Relaxed structures: V2Pd

In V2Pd, a fraction x of the V atoms was replaced by W. Every composition used one cell of 12 atoms with 8 of these sites, and the atoms and the lattice relaxed.

V2Pd (P4/nmm), relaxed in PBEsol (our DFT code):
{"group": "P4/nmm", "origin": 2, "cell": {"a": 2.952, "c": 9.299}, "sites": [["Pd", "2c", 0.25, 0.25, 0.604], ["V", "2c", 0.25, 0.25, 0.2357], ["V", "2c", 0.25, 0.25, 0.923]]}

V2Pd (P4/nmm), relaxed in GAM (VASP):
{"group": "P4/nmm", "origin": 2, "cell": {"a": 2.99, "c": 9.585}, "sites": [["Pd", "2c", 0.25, 0.25, 0.6027], ["V", "2c", 0.25, 0.25, 0.2317], ["V", "2c", 0.25, 0.25, 0.9235]]}

V2Pd (P4/nmm), relaxed in HSE06 (our DFT code):
{"group": "P4/nmm", "origin": 2, "cell": {"a": 2.956, "c": 9.376}, "sites": [["Pd", "2c", 0.25, 0.25, 0.606], ["V", "2c", 0.25, 0.25, 0.2342], ["V", "2c", 0.25, 0.25, 0.9231]]}

V5W3Pd4 (I4mm), relaxed in r2SCAN (our DFT code):
{"group": "I4mm", "cell": {"a": 4.282, "c": 18.984}, "sites": [["Pd", "2a", 0, 0, 0.0476], ["Pd", "2a", 0, 0, 0.5476], ["Pd", "4b", 0, 0.5, 0.4485], ["V", "2a", 0, 0, 0.2141], ["V", "2a", 0, 0, 0.7137], ["V", "2a", 0, 0, 0.8692], ["V", "4b", 0, 0.5, 0.2889], ["W", "2a", 0, 0, 0.3685], ["W", "4b", 0, 0.5, 0.1323]]}

V5W3Pd4 (I4mm), relaxed in HSE06 (our DFT code):
{"group": "I4mm", "cell": {"a": 4.27, "c": 18.93}, "sites": [["Pd", "2a", 0, 0, 0.0483], ["Pd", "2a", 0, 0, 0.5482], ["Pd", "4b", 0, 0.5, 0.4481], ["V", "2a", 0, 0, 0.214], ["V", "2a", 0, 0, 0.7136], ["V", "2a", 0, 0, 0.868], ["V", "4b", 0, 0.5, 0.289], ["W", "2a", 0, 0, 0.368], ["W", "4b", 0, 0.5, 0.1329]]}

VWPd (P4/nmm), relaxed in PBEsol (our DFT code):
{"group": "P4/nmm", "origin": 2, "cell": {"a": 2.953, "c": 9.927}, "sites": [["Pd", "2c", 0.25, 0.25, 0.4031], ["V", "2c", 0.25, 0.25, 0.0693], ["W", "2c", 0.25, 0.25, 0.7659]]}

VWPd (P4/nmm), relaxed in GAM (VASP):
{"group": "P4/nmm", "origin": 2, "cell": {"a": 2.968, "c": 10.211}, "sites": [["Pd", "2c", 0.25, 0.25, 0.4036], ["V", "2c", 0.25, 0.25, 0.0686], ["W", "2c", 0.25, 0.25, 0.7694]]}

VWPd (P4/nmm), relaxed in r2SCAN (our DFT code):
{"group": "P4/nmm", "origin": 2, "cell": {"a": 2.989, "c": 9.867}, "sites": [["Pd", "2c", 0.25, 0.25, 0.5977], ["V", "2c", 0.25, 0.25, 0.9291], ["W", "2c", 0.25, 0.25, 0.2347]]}

VWPd (P4/nmm), relaxed in HSE06 (our DFT code):
{"group": "P4/nmm", "origin": 2, "cell": {"a": 3.008, "c": 9.664}, "sites": [["Pd", "2c", 0.25, 0.25, 0.5984], ["V", "2c", 0.25, 0.25, 0.9275], ["W", "2c", 0.25, 0.25, 0.2348]]}

VW3Pd2 (P4mm), relaxed in PBEsol (our DFT code):
{"group": "P4mm", "cell": {"a": 3.147, "c": 8.991}, "sites": [["Pd", "1a", 0, 0, 0.5858], ["Pd", "1b", 0.5, 0.5, 0.4098], ["V", "1b", 0.5, 0.5, 0.0841], ["W", "1a", 0, 0, 0.2517], ["W", "1a", 0, 0, 0.9206], ["W", "1b", 0.5, 0.5, 0.7479]]}

VW3Pd2 (P4mm), relaxed in r2SCAN (our DFT code):
{"group": "P4mm", "cell": {"a": 3.158, "c": 9.074}, "sites": [["Pd", "1a", 0, 0, 0.5869], ["Pd", "1b", 0.5, 0.5, 0.4088], ["V", "1b", 0.5, 0.5, 0.0842], ["W", "1a", 0, 0, 0.2507], ["W", "1a", 0, 0, 0.9202], ["W", "1b", 0.5, 0.5, 0.7492]]}

VW3Pd2 (P4mm), relaxed in HSE06 (our DFT code):
{"group": "P4mm", "cell": {"a": 3.148, "c": 9.053}, "sites": [["Pd", "1a", 0, 0, 0.5873], ["Pd", "1b", 0.5, 0.5, 0.4087], ["V", "1b", 0.5, 0.5, 0.0842], ["W", "1a", 0, 0, 0.251], ["W", "1a", 0, 0, 0.921], ["W", "1b", 0.5, 0.5, 0.7479]]}

W2Pd (P4/nmm), relaxed in PBEsol (our DFT code):
{"group": "P4/nmm", "origin": 2, "cell": {"a": 3.211, "c": 8.882}, "sites": [["Pd", "2c", 0.25, 0.25, 0.5822], ["W", "2c", 0.25, 0.25, 0.2593], ["W", "2c", 0.25, 0.25, 0.9118]]}

W2Pd (P4/nmm), relaxed in GAM (VASP):
{"group": "P4/nmm", "origin": 2, "cell": {"a": 3.211, "c": 9.15}, "sites": [["Pd", "2c", 0.25, 0.25, 0.4156], ["W", "2c", 0.25, 0.25, 0.0864], ["W", "2c", 0.25, 0.25, 0.7467]]}

W2Pd (P4/nmm), relaxed in r2SCAN (our DFT code):
{"group": "P4/nmm", "origin": 2, "cell": {"a": 3.221, "c": 8.968}, "sites": [["Pd", "2c", 0.25, 0.25, 0.5831], ["W", "2c", 0.25, 0.25, 0.2578], ["W", "2c", 0.25, 0.25, 0.9113]]}

W2Pd (P4/nmm), relaxed in HSE06 (our DFT code):
{"group": "P4/nmm", "origin": 2, "cell": {"a": 3.22, "c": 8.903}, "sites": [["Pd", "2c", 0.25, 0.25, 0.5826], ["W", "2c", 0.25, 0.25, 0.26], ["W", "2c", 0.25, 0.25, 0.9113]]}
